Relaxed point defects in C2N9B9 (Pm)

Each is one defect in a periodic cell, named by the atoms that it adds and removes. Nearby atoms may have rearranged, and its site needn't be the most stable one. Unless it was free, the lattice is the bulk crystal's, which may come from another functional.

One C vacancy (B81C17N81, charge -4), loosely relaxed in r2SCAN+rVV10:
179
Lattice="-4.3483 0 9.8028 11.5288 0 3.2431 0 12.4888 0" pbc="T T T"
N 10.146 4.914 3.065
B -0.032 5.008 3.132
B 10.862 6.175 3.055
N -0.762 6.26 3.127
N 10.134 7.446 3.118
C 10.895 1.144 3.245
N 10.17 2.388 3.152
B 2.157 3.746 3.232
N 7.977 3.684 3.229
N -0.749 3.771 3.155
B 8.703 4.93 3.169
N 1.428 4.999 3.155
B 2.155 6.24 3.18
N 3.611 6.229 3.213
B 6.522 6.207 3.234
N 7.97 6.195 3.19
B -0.035 7.5 3.184
N 1.424 7.49 3.189
B 4.338 7.475 3.241
N 5.791 7.464 3.236
B 8.691 7.45 3.179
N -0.756 8.745 3.247
N 7.966 8.707 3.228
B 10.869 8.705 3.156
N 10.149 9.975 3.242
N 7.94 1.206 3.336
B 8.717 2.42 3.254
B -0.021 2.531 3.283
N 1.431 2.514 3.299
B 4.317 2.476 3.335
N 5.77 2.467 3.338
N 3.607 3.737 3.28
B 6.524 3.701 3.293
B 4.342 4.974 3.253
N 5.794 4.961 3.259
B 2.152 8.735 3.264
N 3.603 8.723 3.27
B 6.513 8.718 3.262
B -0.024 9.983 3.345
N 1.426 9.977 3.333
B 4.313 9.979 3.319
N 5.764 9.962 3.31
B 8.693 9.969 3.269
N 7.931 11.193 3.334
C 10.873 11.212 3.292
B 8.656 12.442 3.345
C 10.164 12.429 3.312
C -0.076 0.009 3.432
N 1.361 0.001 3.407
C -0.773 1.241 3.413
B 2.113 1.247 3.358
N 3.576 1.231 3.371
B 6.497 1.219 3.374
B 2.114 11.241 3.373
N 3.576 11.23 3.363
B 6.491 11.209 3.352
C -0.78 11.281 3.433
B 4.31 12.474 3.382
N 5.761 12.46 3.38
N -2.188 3.816 6.019
B -1.481 5.047 6.167
N -2.212 6.265 6.219
N -0.046 5.101 6.325
B -1.525 7.526 6.339
N 8.59 5.012 6.424
B 4.964 6.334 6.434
N 6.411 6.311 6.387
B 9.306 6.267 6.397
B 0.646 6.36 6.403
N 8.587 7.543 6.402
N -0.092 7.594 6.413
B 7.135 7.558 6.414
N -2.276 8.7 6.373
N 6.408 8.815 6.445
B 9.325 3.727 6.486
B 4.995 3.816 6.541
B 0.66 3.86 6.484
N 2.099 3.852 6.518
B 7.131 5.027 6.457
B 2.818 5.097 6.472
N 4.256 5.082 6.453
N 2.088 6.354 6.458
B 2.759 7.627 6.487
N 4.22 7.595 6.454
B 4.946 8.841 6.479
B 9.32 8.799 6.499
B 0.5 8.919 6.523
N 1.987 8.876 6.535
B -1.89 10.116 6.532
N 4.182 10.078 6.525
B 7.139 10.072 6.545
B 2.737 0.092 6.648
N 4.188 0.069 6.583
B 4.958 1.31 6.631
N 8.634 2.474 6.636
B 2.802 2.591 6.607
N 4.238 2.576 6.603
N 6.421 3.802 6.579
B 2.716 10.116 6.57
N 8.607 10.071 6.561
N -0.312 10.165 6.607
B 4.927 11.315 6.566
N 6.37 11.287 6.565
N 1.958 11.356 6.648
C 8.609 0.035 6.719
B 7.089 0.057 6.709
N 6.372 1.288 6.7
C 9.335 1.253 6.686
N 2.046 1.36 6.696
B -1.552 2.733 6.707
N -0.085 2.658 6.672
C 9.329 11.305 6.699
B 0.46 11.382 6.74
B 0.598 1.398 6.804
C -2.843 0.542 6.942
N -0.185 0.189 6.985
B 7.151 2.516 7.129
C -1.543 0.468 7.249
C -2.296 1.775 7.628
N 7.144 2.607 8.743
B -2.731 2.315 9.197
B 7.882 3.737 9.21
N -3.549 3.659 9.326
B 5.856 2.459 9.383
B -2.85 4.889 9.498
N 7.186 4.951 9.549
B 7.888 6.185 9.535
N -1.394 4.912 9.63
B 5.761 4.934 9.627
N -3.571 6.165 9.576
B -2.851 7.413 9.648
B 5.728 7.42 9.636
N 7.137 7.383 9.553
B 7.854 8.597 9.56
N 7.235 9.849 9.591
N 5.231 1.177 9.695
N 5.078 3.676 9.683
B -0.692 6.161 9.702
N 5.026 6.172 9.682
N -1.402 7.422 9.698
N -3.569 8.662 9.697
N 5.055 8.686 9.679
B 5.826 9.934 9.682
C 8.236 10.861 9.736
C -3.58 1.146 9.787
B -0.669 3.653 9.834
B 3.655 3.668 9.823
N 2.915 4.92 9.84
N 0.754 6.173 9.792
B 3.607 6.176 9.768
B 1.467 7.43 9.801
N 2.902 7.435 9.782
B -0.682 8.679 9.798
N 0.763 8.684 9.829
B 3.629 8.693 9.764
B -2.837 9.908 9.789
N 2.934 9.952 9.831
B 3.715 11.196 9.837
N 5.157 11.197 9.76
C 7.622 12.181 9.83
B 6.058 12.397 9.772
B 3.765 1.171 9.852
N -1.367 2.44 9.915
N 2.97 2.406 9.887
N 0.787 3.67 9.928
B 1.479 4.918 9.854
N -1.394 9.915 9.883
B 1.486 9.947 9.877
C -3.598 11.197 9.904
C -2.899 12.418 9.923
N 2.978 12.434 9.923
B -0.696 1.195 10.007
N 0.776 1.171 10.042
B 1.513 2.412 9.962
B -0.708 11.184 9.957
N 0.76 11.19 9.967
N -1.456 12.422 10.014
B 1.519 12.428 9.985
B 6.566 3.645 12.788

One C vacancy (B81C17N81, charge +1, atomic moments summing to 0.7 μB), loosely relaxed in r2SCAN+rVV10:
179
Lattice="-4.3483 0 9.8028 11.5288 0 3.2431 0 12.4888 0" pbc="T T T"
N 5.743 -0.001 3.249
B 8.616 -0.001 3.223
C 10.127 -0.001 3.186
B 6.466 1.249 3.245
N 7.909 1.248 3.224
C 10.842 1.213 3.206
N 10.13 2.443 3.206
N 5.752 2.496 3.248
B 8.664 2.47 3.227
B 6.496 3.737 3.247
N 7.95 3.731 3.233
B 10.84 3.725 3.228
N -0.732 3.761 3.246
B -0.007 5.004 3.248
N 1.437 5 3.249
N 5.782 4.993 3.248
B 8.666 4.987 3.237
N 10.111 4.98 3.227
N -0.735 6.244 3.246
B 6.504 6.244 3.248
N 7.949 6.244 3.237
B 10.83 6.244 3.234
B -0.007 7.484 3.249
N 1.437 7.487 3.25
N 5.781 7.495 3.247
B 8.666 7.5 3.237
N 10.111 7.507 3.227
N -0.732 8.727 3.248
B 6.496 8.75 3.246
N 7.95 8.756 3.233
B 10.84 8.762 3.229
N 5.752 9.991 3.247
B 8.664 10.017 3.227
N 10.13 10.044 3.207
B 6.466 11.239 3.245
N 7.909 11.239 3.223
C 10.842 11.274 3.207
C -0.062 -0.001 3.256
N 1.359 -0.001 3.271
B 4.296 0 3.259
C -0.759 1.222 3.253
N 3.567 1.243 3.258
B 2.116 1.251 3.263
B -0.002 2.525 3.254
N 1.434 2.513 3.262
B 4.304 2.494 3.257
B 2.162 3.755 3.257
N 3.602 3.751 3.254
B 4.335 4.995 3.254
B 2.166 6.244 3.253
N 3.612 6.244 3.252
B 4.335 7.493 3.254
B 2.162 8.733 3.258
N 3.602 8.736 3.254
B -0.002 9.962 3.256
N 1.434 9.975 3.263
B 4.304 9.994 3.257
B 2.116 11.237 3.263
N 3.567 11.245 3.258
C -0.759 11.265 3.254
B 2.81 0 6.535
N 4.256 -0.001 6.527
B 7.138 -0.001 6.495
C 8.647 -0.001 6.474
N 2.07 1.238 6.537
B 4.983 1.248 6.518
N 6.426 1.247 6.508
C 9.361 1.213 6.483
B 0.622 1.255 6.549
N 8.649 2.444 6.487
B -1.483 2.531 6.549
N -0.05 2.511 6.546
B 2.823 2.486 6.531
N 4.269 2.494 6.526
B 7.186 2.469 6.497
N 2.131 3.745 6.529
B 5.021 3.734 6.518
N 6.473 3.731 6.511
B 9.361 3.724 6.491
N -2.178 3.776 6.537
B 0.695 3.753 6.535
B -1.448 5.014 6.53
N -0.016 5.001 6.525
B 2.865 4.993 6.525
N 4.307 4.989 6.521
B 7.189 4.988 6.505
N 8.631 4.98 6.496
N -2.179 6.244 6.527
B 0.711 6.244 6.525
N 2.148 6.244 6.524
B 5.026 6.244 6.517
N 6.469 6.244 6.51
B 9.35 6.244 6.495
B -1.448 7.474 6.531
N -0.016 7.487 6.525
B 2.865 7.495 6.525
N 4.307 7.499 6.521
B 7.189 7.499 6.505
N 8.631 7.507 6.497
N -2.178 8.712 6.541
B 0.695 8.735 6.534
N 2.131 8.743 6.529
B 5.02 8.754 6.518
N 6.472 8.757 6.512
B 9.361 8.763 6.492
N -0.05 9.977 6.547
B 2.823 10.002 6.532
N 4.269 9.994 6.525
B 7.186 10.019 6.499
N 8.648 10.043 6.49
B 4.983 11.24 6.519
N 6.426 11.241 6.509
N 2.071 11.25 6.539
C 9.362 11.274 6.485
C -1.573 0 6.573
N -0.172 -0.001 6.565
C -2.285 1.229 6.563
B -1.483 9.957 6.555
B 0.622 11.234 6.551
C -2.284 11.259 6.58
C -2.929 -0.001 9.788
N -1.507 0 9.797
B 1.439 -0.001 9.807
N 2.898 0 9.81
C -3.626 1.222 9.782
B -0.749 1.249 9.805
N 0.707 1.239 9.798
B 3.631 1.232 9.818
N 5.11 1.233 9.826
C 7.86 1.328 9.811
B -2.869 2.524 9.798
N -1.432 2.51 9.803
B 1.445 2.484 9.804
N 2.901 2.481 9.804
B 5.759 2.51 9.818
N 7.214 2.508 9.808
N 0.736 3.743 9.797
B 3.602 3.74 9.804
N 5.048 3.743 9.802
N -3.6 3.759 9.785
B -0.706 3.751 9.804
B 7.935 3.781 9.795
B -2.877 5.002 9.798
N -1.433 4.997 9.795
B 1.45 4.994 9.799
N 2.891 4.99 9.794
B 5.757 5.001 9.795
N 7.193 4.999 9.786
N -3.602 6.244 9.791
B -0.71 6.244 9.801
N 0.731 6.244 9.795
B 3.6 6.244 9.796
N 5.039 6.244 9.79
B 7.914 6.244 9.781
B -2.877 7.486 9.798
N -1.433 7.49 9.796
B 1.45 7.493 9.798
N 2.891 7.498 9.793
B 5.757 7.488 9.796
N 7.193 7.489 9.786
N -3.6 8.729 9.787
B -0.706 8.737 9.805
N 0.736 8.745 9.797
B 3.602 8.748 9.803
N 5.048 8.745 9.803
B 7.935 8.707 9.799
B -2.869 9.963 9.8
N -1.432 9.978 9.805
B 1.444 10.003 9.803
N 2.901 10.007 9.802
B 5.759 9.979 9.824
N 7.214 9.981 9.823
B -0.749 11.239 9.806
N 0.707 11.248 9.798
C 7.86 11.16 9.846
C -3.626 11.265 9.782
B 3.631 11.256 9.815
N 5.11 11.256 9.823
B 5.858 0 9.852

One C vacancy (B81C17N81, charge -1, atomic moments summing to 0.5 μB), loosely relaxed in r2SCAN+rVV10:
179
Lattice="-4.3483 0 9.8028 11.5288 0 3.2431 0 12.4888 0" pbc="T T T"
C 10.849 1.251 3.248
N 10.137 2.479 3.246
N -0.735 3.732 3.241
B 2.161 3.742 3.249
B 10.845 3.761 3.229
B -0.018 4.976 3.239
N 1.432 4.985 3.23
N 10.115 5.016 3.235
B 2.16 6.231 3.242
N 3.608 6.242 3.24
N 7.951 6.268 3.25
B 10.833 6.282 3.237
N 10.115 7.545 3.25
B 4.3 0.001 3.299
N 5.747 0.011 3.304
B 8.624 0.026 3.296
C 10.136 0.035 3.261
C -0.76 1.196 3.327
B 2.117 1.238 3.285
N 3.57 1.242 3.283
B 6.473 1.264 3.309
N 7.916 1.271 3.289
B -0.005 2.5 3.277
N 1.436 2.498 3.263
B 4.309 2.494 3.279
N 5.755 2.507 3.282
B 8.671 2.496 3.274
N 3.603 3.749 3.25
B 6.501 3.75 3.283
N 7.955 3.756 3.262
B 4.336 4.995 3.254
N 5.782 5.004 3.254
B 8.67 5.012 3.252
N -0.747 6.215 3.253
B 6.505 6.256 3.258
B -0.02 7.457 3.264
N 1.43 7.473 3.251
B 4.334 7.493 3.254
N 5.781 7.507 3.252
B 8.67 7.526 3.259
N -0.74 8.701 3.286
B 2.157 8.721 3.269
N 3.601 8.736 3.259
B 6.5 8.764 3.27
N 7.954 8.781 3.268
B 10.848 8.804 3.263
B -0.01 9.941 3.3
N 1.431 9.961 3.289
B 4.306 9.996 3.279
N 5.755 10.002 3.279
B 8.673 10.045 3.282
N 10.139 10.08 3.271
C -0.763 11.24 3.324
B 2.115 11.228 3.294
N 3.569 11.243 3.286
B 6.472 11.254 3.301
N 7.915 11.262 3.294
C 10.852 11.315 3.27
C -0.066 12.467 3.316
N 1.361 12.473 3.304
N -2.3 3.664 6.334
N 4.261 4.92 6.409
B 5.003 6.167 6.425
N 6.448 6.192 6.413
C -2.485 0.913 6.518
B 0.595 1.163 6.543
N 2.055 1.172 6.536
B -1.706 2.347 6.455
N -0.196 2.37 6.523
B 2.8 2.417 6.522
N 4.246 2.435 6.546
B 0.586 3.619 6.499
N 2.05 3.648 6.483
B 5.01 3.676 6.478
N 6.442 3.689 6.51
B -1.532 4.891 6.457
N -0.088 4.891 6.498
B 2.813 4.893 6.458
B 7.156 4.921 6.476
N 8.613 4.937 6.532
B 0.667 6.132 6.509
N -2.206 6.169 6.5
N 2.11 6.15 6.48
B 9.33 6.198 6.51
B -1.463 7.389 6.543
N -0.025 7.391 6.535
B 2.852 7.399 6.484
N 4.292 7.423 6.452
B 7.17 7.446 6.466
N 8.617 7.467 6.497
B 0.715 8.63 6.548
N 2.142 8.649 6.515
B 5.011 8.684 6.482
N 6.461 8.705 6.481
B 9.347 8.729 6.529
B 2.836 9.917 6.52
N 4.275 9.926 6.502
B 7.176 9.976 6.529
N 2.103 11.168 6.534
B 4.983 11.186 6.53
N 6.422 11.193 6.543
B 2.809 12.425 6.531
N 4.251 12.429 6.527
B 4.988 1.192 6.602
C 9.35 1.199 6.634
B 9.347 3.672 6.561
N -2.158 8.639 6.578
B -1.403 9.839 6.598
N 0.013 9.873 6.586
N 8.642 10.008 6.55
C -2.129 11.121 6.597
B 0.661 11.153 6.562
C 9.351 11.253 6.584
C -1.516 12.345 6.559
N -0.105 12.396 6.567
C 8.638 12.459 6.635
N 6.404 1.195 6.731
N 8.654 2.409 6.683
B 7.117 12.462 6.66
B 7.155 2.455 7.118
N 7.062 2.703 8.737
B 5.758 2.627 9.336
B 7.804 3.777 9.318
N 5.117 1.363 9.619
B 5.975 0.185 9.725
N 5.017 3.837 9.66
N 7.154 5.04 9.653
B 5.727 5.078 9.681
C -2.917 0.048 9.826
N -1.491 0.057 9.84
B 1.476 0.077 9.831
N 2.932 0.09 9.814
C 7.577 0.101 9.777
C -3.617 1.266 9.802
B -0.733 1.307 9.824
N 0.721 1.307 9.826
B 3.669 1.335 9.753
B -2.862 2.572 9.789
N -1.424 2.566 9.804
B 1.453 2.557 9.812
N 2.897 2.565 9.78
N -3.594 3.806 9.776
B -0.702 3.811 9.8
N 0.736 3.814 9.811
B 3.596 3.825 9.773
B -2.874 5.052 9.779
N -1.429 5.058 9.786
B 1.448 5.07 9.816
N 2.88 5.08 9.817
N -3.598 6.293 9.786
B -0.707 6.309 9.801
N 0.734 6.323 9.809
B 3.6 6.331 9.802
N 5.03 6.335 9.772
B 7.888 6.256 9.751
B -2.87 7.537 9.805
N 7.196 7.536 9.799
N -1.424 7.556 9.807
B 1.463 7.576 9.815
N 2.9 7.591 9.81
B 5.762 7.576 9.793
N -3.59 8.779 9.82
B -0.689 8.805 9.826
N 0.754 8.827 9.82
B 3.635 8.844 9.808
N 5.077 8.847 9.806
B 7.943 8.762 9.812
B -2.856 10.017 9.837
N -1.416 10.042 9.842
B 1.48 10.087 9.824
N 2.937 10.105 9.809
B 5.818 10.105 9.803
N 7.26 10.06 9.807
C -3.614 11.313 9.838
B -0.726 11.305 9.84
N 0.732 11.325 9.834
C 7.994 11.262 9.816
B 3.701 11.359 9.802
N 5.172 11.388 9.785

One C vacancy (B81C17N81, charge -3, atomic moments summing to 0.5 μB), loosely relaxed in r2SCAN+rVV10:
179
Lattice="-4.3483 0 9.8028 11.5288 0 3.2431 0 12.4888 0" pbc="T T T"
N 10.169 2.38 3.136
N -0.747 3.774 3.148
N 10.148 4.909 3.063
B -0.029 5.012 3.129
B 10.861 6.17 3.063
N -0.761 6.262 3.128
N 10.133 7.442 3.135
C 10.894 1.14 3.231
B 8.714 2.42 3.239
B 2.159 3.75 3.226
N 7.976 3.684 3.221
B 8.705 4.929 3.165
N 1.428 5 3.153
B 2.156 6.24 3.181
N 3.611 6.229 3.214
B 6.523 6.207 3.234
N 7.971 6.193 3.19
B 8.69 7.448 3.187
B -0.033 7.5 3.181
N 1.424 7.49 3.193
B 4.338 7.474 3.243
N 5.79 7.463 3.239
N -0.754 8.748 3.233
N 7.965 8.707 3.237
B 10.864 8.699 3.191
N 7.938 1.205 3.323
B 2.114 1.251 3.347
B -0.015 2.538 3.266
N 1.431 2.516 3.289
B 4.317 2.478 3.331
N 5.768 2.468 3.333
N 3.607 3.738 3.277
B 6.523 3.702 3.287
B 4.343 4.975 3.252
N 5.794 4.962 3.257
B 2.153 8.734 3.265
N 3.602 8.723 3.273
B 6.511 8.716 3.265
B -0.022 9.984 3.318
N 1.426 9.977 3.326
B 4.312 9.978 3.32
N 5.763 9.961 3.312
B 8.69 9.967 3.28
N 10.149 9.974 3.269
N 7.929 11.191 3.334
C 10.87 11.21 3.317
B 8.65 12.441 3.336
C 10.159 12.424 3.307
C -0.076 0.017 3.391
N 1.358 0.003 3.389
C -0.771 1.242 3.375
N 3.574 1.232 3.367
B 6.495 1.219 3.365
B 2.112 11.241 3.363
N 3.573 11.23 3.362
B 6.486 11.209 3.35
C -0.779 11.286 3.381
B 4.307 12.475 3.379
N 5.758 12.461 3.377
N -2.184 3.821 6.022
B -1.477 5.052 6.166
N -2.21 6.269 6.224
N -0.043 5.102 6.318
B -1.517 7.523 6.346
N 8.592 5.016 6.43
B 4.967 6.337 6.443
N 6.414 6.315 6.399
B 9.309 6.27 6.399
B 0.651 6.358 6.399
N 8.59 7.549 6.407
N -0.089 7.596 6.412
B 7.137 7.561 6.421
N -2.273 8.703 6.389
B 9.329 3.734 6.481
B 5 3.819 6.548
B 0.667 3.862 6.48
N 2.104 3.854 6.513
B 7.133 5.031 6.464
B 2.822 5.1 6.472
N 4.26 5.084 6.458
N 2.09 6.356 6.457
B 2.763 7.626 6.493
N 4.223 7.598 6.465
B 4.948 8.843 6.489
N 6.411 8.821 6.452
B 9.326 8.801 6.479
B 0.506 8.914 6.527
N 1.988 8.876 6.543
B -1.873 10.098 6.535
N 4.183 10.081 6.537
B 7.141 10.076 6.523
N 8.612 10.079 6.528
N 6.374 11.293 6.546
N 4.19 0.071 6.587
B 4.957 1.312 6.632
C 9.337 1.26 6.648
N 8.638 2.478 6.626
B 2.807 2.594 6.609
N 4.243 2.579 6.609
N 6.427 3.803 6.589
B 2.716 10.116 6.581
N -0.31 10.167 6.613
B 4.926 11.317 6.564
C 9.332 11.314 6.62
C 8.617 0.038 6.657
B 2.737 0.096 6.656
B 7.091 0.06 6.66
N 6.376 1.286 6.694
N 2.049 1.363 6.699
B -1.548 2.741 6.705
N -0.082 2.662 6.67
N 1.958 11.358 6.658
B 0.603 1.406 6.807
B 0.463 11.387 6.752
N -0.181 0.193 6.99
C -2.835 0.529 6.96
B 7.155 2.515 7.123
C -1.536 0.475 7.254
C -2.287 1.775 7.624
N 7.153 2.599 8.746
B -2.729 2.314 9.199
B 7.886 3.74 9.211
N -3.548 3.653 9.32
B 5.862 2.459 9.384
B -2.851 4.884 9.498
N 7.187 4.952 9.547
B 7.89 6.185 9.547
N -1.395 4.91 9.627
B 5.761 4.933 9.629
N -3.572 6.159 9.586
N 7.14 7.386 9.583
B 7.853 8.597 9.587
N 7.225 9.847 9.606
N 5.226 1.176 9.692
N 5.081 3.673 9.681
B -0.692 6.158 9.702
N 5.025 6.171 9.689
B -2.854 7.405 9.674
N -1.406 7.419 9.707
B 5.727 7.417 9.656
N -3.573 8.655 9.748
N 5.051 8.683 9.698
B 5.812 9.929 9.7
C 8.203 10.865 9.731
C -3.581 1.141 9.778
B 3.756 1.171 9.848
B -0.671 3.652 9.835
B 3.655 3.667 9.821
N 2.913 4.918 9.835
N 0.754 6.172 9.787
B 3.605 6.173 9.77
B 1.464 7.428 9.798
N 2.9 7.433 9.785
B -0.685 8.673 9.805
N 0.758 8.684 9.824
B 3.623 8.689 9.773
N 2.931 9.951 9.834
B 3.705 11.194 9.843
N 5.156 11.198 9.778
C 7.625 12.168 9.841
B 6.034 12.401 9.778
N -1.369 2.437 9.92
N 2.968 2.405 9.884
N 0.784 3.668 9.927
B 1.477 4.916 9.85
B -2.842 9.896 9.853
N -1.4 9.913 9.896
B 1.481 9.945 9.875
C -3.602 11.19 9.942
C -2.904 12.415 9.933
N 2.974 12.432 9.917
B -0.699 1.193 10.01
N 0.772 1.17 10.041
B 1.51 2.412 9.961
B -0.711 11.183 9.961
N 0.755 11.189 9.96
N -1.462 12.419 10.015
B 1.512 12.428 9.981
B 6.565 3.64 12.778

One N vacancy (B81C18N80, charge +1), loosely relaxed in r2SCAN+rVV10:
179
Lattice="-4.3483 0 9.8028 11.5288 0 3.2431 0 12.4888 0" pbc="T T T"
N 5.757 0.005 3.248
C 10.144 0.015 3.237
N 3.582 1.245 3.244
C 10.862 1.235 3.248
N 7.924 1.252 3.244
N 10.147 2.447 3.244
N 5.764 2.498 3.24
B 8.672 2.472 3.248
B 6.51 3.736 3.248
N 7.965 3.732 3.243
N 3.616 3.752 3.235
N 1.452 5.001 3.247
B 4.349 4.997 3.248
N 5.794 4.99 3.24
B 8.678 4.986 3.249
N 10.128 4.967 3.246
N 3.624 6.242 3.246
B 6.51 6.244 3.249
N 7.955 6.24 3.244
N 5.79 7.496 3.245
B 8.665 7.5 3.25
N 10.107 7.507 3.247
N 7.955 8.757 3.245
N 5.763 9.994 3.249
N 10.128 10.048 3.247
N 7.919 11.245 3.245
C -0.044 0.001 3.272
N 1.377 0.001 3.28
B 4.312 0.001 3.259
B 8.63 0.005 3.254
C -0.741 1.223 3.267
B 2.13 1.25 3.269
B 6.481 1.252 3.252
B 0.013 2.526 3.265
N 1.45 2.514 3.257
B 4.319 2.495 3.252
B 10.858 3.711 3.251
N -0.715 3.762 3.253
B 2.175 3.757 3.257
B 0.005 5.006 3.258
N -0.72 6.245 3.255
B 2.178 6.247 3.257
B 10.817 6.243 3.25
B 0.005 7.486 3.263
N 1.451 7.489 3.257
B 4.345 7.494 3.256
N -0.716 8.729 3.262
B 2.176 8.734 3.268
N 3.616 8.739 3.257
B 6.504 8.752 3.252
B 10.833 8.763 3.254
B 0.014 9.964 3.274
N 1.45 9.977 3.275
B 4.317 9.997 3.262
B 8.665 10.021 3.25
B 2.131 11.238 3.276
N 3.582 11.249 3.26
B 6.476 11.242 3.254
C -0.739 11.267 3.27
C 10.829 11.278 3.252
C -1.511 -0.001 6.546
B 2.842 0 6.526
N 4.286 0 6.516
B 7.158 0 6.507
C 8.667 0.001 6.487
C -2.208 1.223 6.549
N 2.113 1.245 6.528
B 5.01 1.25 6.513
N 6.45 1.25 6.502
C 9.38 1.215 6.498
B 0.664 1.251 6.536
N 8.669 2.446 6.495
B -1.455 2.526 6.534
N -0.02 2.514 6.541
B 2.85 2.495 6.521
N 4.294 2.498 6.512
B 7.205 2.471 6.503
B 5.038 3.739 6.51
N 6.49 3.733 6.503
B 9.377 3.726 6.503
N -2.184 3.762 6.533
B 0.707 3.757 6.525
N 2.145 3.752 6.521
B -1.462 5.006 6.524
N -0.018 5.001 6.524
B 2.878 4.997 6.517
N 4.322 4.994 6.51
B 7.205 4.99 6.507
N 8.648 4.982 6.502
N -2.191 6.244 6.527
B 0.709 6.247 6.522
N 2.154 6.245 6.518
B 5.044 6.246 6.511
N 6.487 6.245 6.506
B 9.364 6.246 6.505
B -1.465 7.485 6.528
N -0.021 7.489 6.526
B 2.877 7.495 6.519
N 4.321 7.496 6.512
B 7.204 7.503 6.508
N 8.647 7.509 6.504
N -2.184 8.73 6.531
B 0.707 8.734 6.531
N 2.145 8.738 6.524
B 5.038 8.752 6.514
N 6.489 8.758 6.506
B 9.376 8.764 6.507
B -1.454 9.965 6.538
N -0.019 9.976 6.543
B 2.849 9.995 6.524
N 4.294 9.992 6.516
B 7.206 10.019 6.506
N 8.669 10.045 6.499
B 0.663 11.238 6.539
N 2.113 11.246 6.53
B 5.01 11.239 6.515
N 6.45 11.24 6.504
C -2.211 11.267 6.542
C 9.381 11.276 6.5
N -0.092 0.001 6.554
N -1.535 0.024 9.833
B 1.371 0.004 9.805
N 2.811 0.008 9.792
B 5.69 -0.001 9.776
C 7.198 0.004 9.76
C -3.589 1.226 9.819
B 3.545 1.248 9.789
N 4.981 1.249 9.777
C 7.912 1.215 9.773
B -0.809 1.261 9.821
N 0.614 1.272 9.807
N 7.198 2.445 9.773
B -2.81 2.518 9.82
B 1.398 2.491 9.805
N 2.827 2.497 9.793
B 5.737 2.471 9.774
N -3.553 3.731 9.808
B -0.76 3.744 9.818
N 0.653 3.72 9.806
B 3.575 3.74 9.788
N 5.022 3.733 9.779
B 7.908 3.725 9.772
B -2.902 5.014 9.814
N -1.468 4.967 9.81
B 1.406 4.989 9.8
N 2.846 4.983 9.789
B 5.737 4.991 9.778
N 7.179 4.98 9.776
N -3.618 6.24 9.807
B -0.733 6.236 9.809
N 0.696 6.233 9.799
B 3.574 6.241 9.787
N 5.014 6.242 9.78
B 7.895 6.246 9.773
B -2.896 7.485 9.811
N -1.458 7.477 9.806
B 1.421 7.491 9.798
N 2.857 7.493 9.788
B 5.735 7.501 9.779
N 7.176 7.508 9.776
N -3.61 8.729 9.812
B -0.735 8.73 9.812
N 0.697 8.736 9.801
B 3.576 8.75 9.788
N 5.022 8.757 9.781
B 7.909 8.763 9.775
B -2.885 9.962 9.824
N -1.457 9.979 9.823
B 1.395 9.994 9.802
N 2.831 9.992 9.791
B 5.739 10.019 9.777
N 7.201 10.046 9.774
B -0.775 11.24 9.822
B 3.541 11.241 9.789
N 4.98 11.242 9.777
C -3.639 11.267 9.825
N 0.659 11.253 9.807
C 7.911 11.277 9.771
C -2.945 12.473 9.824
